Relaxed crystal structures

RbAuO (I4/mmm), relaxed in r2SCAN:
{"group": "I4/mmm", "cell": {"a": 9.954, "c": 5.834}, "sites": [["Rb", "8j", 0.1936, 0.5, 0], ["Au", "8h", 0.1494, 0.1494, 0], ["O", "8i", 0.2883, 0, 0]]}

Rb4Hf3O8 (R-3m), relaxed in r2SCAN:
{"group": "R-3m", "cell": {"a": 6.593, "c": 19.201}, "sites": [["Rb", "3b", 0, 0, 0.5], ["Rb", "9d", 0.5, 0, 0.5], ["Hf", "9e", 0.5, 0, 0], ["O", "6c", 0, 0, 0.2738], ["O", "18h", 0.1875, 0.8125, 0.0559]]}

Rb2MgHfO4 (P2/c), relaxed in r2SCAN:
{"group": "P2/c", "cell": {"a": 6.676, "b": 6.498, "c": 5.594, "beta": 106.08}, "sites": [["Rb", "2f", 0.5, 0.3797, 0.25], ["Rb", "2f", 0.5, 0.8718, 0.25], ["Hf", "2e", 0, 0.1377, 0.25], ["Mg", "2e", 0, 0.6198, 0.25], ["O", "4g", 0.1689, 0.1159, 0.9802], ["O", "4g", 0.1691, 0.6334, 0.9674]]}

Rb2SrHfO4 (P2/c), relaxed in r2SCAN:
{"group": "P2/c", "cell": {"a": 6.827, "b": 7.091, "c": 5.932, "beta": 107.66}, "sites": [["Rb", "2f", 0.5, 0.3729, 0.25], ["Rb", "2f", 0.5, 0.8821, 0.25], ["Hf", "2e", 0, 0.1229, 0.25], ["Sr", "2e", 0, 0.6253, 0.25], ["O", "4g", 0.1677, 0.1008, 0.9976], ["O", "4g", 0.1856, 0.669, 0.945]]}

Rb2SrPtO4 (P2/c), relaxed in r2SCAN:
{"group": "P2/c", "cell": {"a": 6.672, "b": 6.974, "c": 5.875, "beta": 107.13}, "sites": [["Rb", "2f", 0.5, 0.3741, 0.25], ["Rb", "2f", 0.5, 0.8881, 0.25], ["Pt", "2e", 0, 0.1109, 0.25], ["Sr", "2e", 0, 0.6271, 0.25], ["O", "4g", 0.167, 0.1005, 0.9975], ["O", "4g", 0.1845, 0.6736, 0.9486]]}

Rb2BaHfO4 (P2/c), relaxed in r2SCAN:
{"group": "P2/c", "cell": {"a": 6.871, "b": 7.431, "c": 6.032, "beta": 108.16}, "sites": [["Rb", "2f", 0.5, 0.3615, 0.25], ["Rb", "2f", 0.5, 0.8887, 0.25], ["Hf", "2e", 0, 0.1157, 0.25], ["Ba", "2e", 0, 0.6245, 0.25], ["O", "4g", 0.1654, 0.0961, -0.0005], ["O", "4g", 0.1919, 0.6877, 0.9359]]}

Rb2HfO3 (C2/m), relaxed in r2SCAN:
{"group": "C2/m", "cell": {"a": 5.962, "b": 10.305, "c": 6.875, "beta": 107.3}, "sites": [["Rb", "2b", 0, 0.5, 0], ["Rb", "2c", 0, 0, 0.5], ["Rb", "4h", 0, 0.3437, 0.5], ["Hf", "4g", 0, 0.1668, 0], ["O", "4i", 0.1498, 0, 0.1767], ["O", "8j", 0.2691, 0.2936, 0.1795]]}

Rb3InHfO5 (C2/m), relaxed in r2SCAN:
{"group": "C2/m", "cell": {"a": 5.961, "b": 16.899, "c": 6.774, "beta": 106.94}, "sites": [["Rb", "2a", 0, 0, 0], ["Rb", "2d", 0, 0.5, 0.5], ["Rb", "4h", 0, 0.0988, 0.5], ["Rb", "4h", 0, 0.2919, 0.5], ["Hf", "4g", 0, 0.3994, 0], ["In", "4g", 0, 0.2022, 0], ["O", "4i", 0.6604, 0, 0.1794], ["O", "8j", 0.7257, 0.1936, 0.1719], ["O", "8j", 0.7701, 0.3808, 0.1798]]}
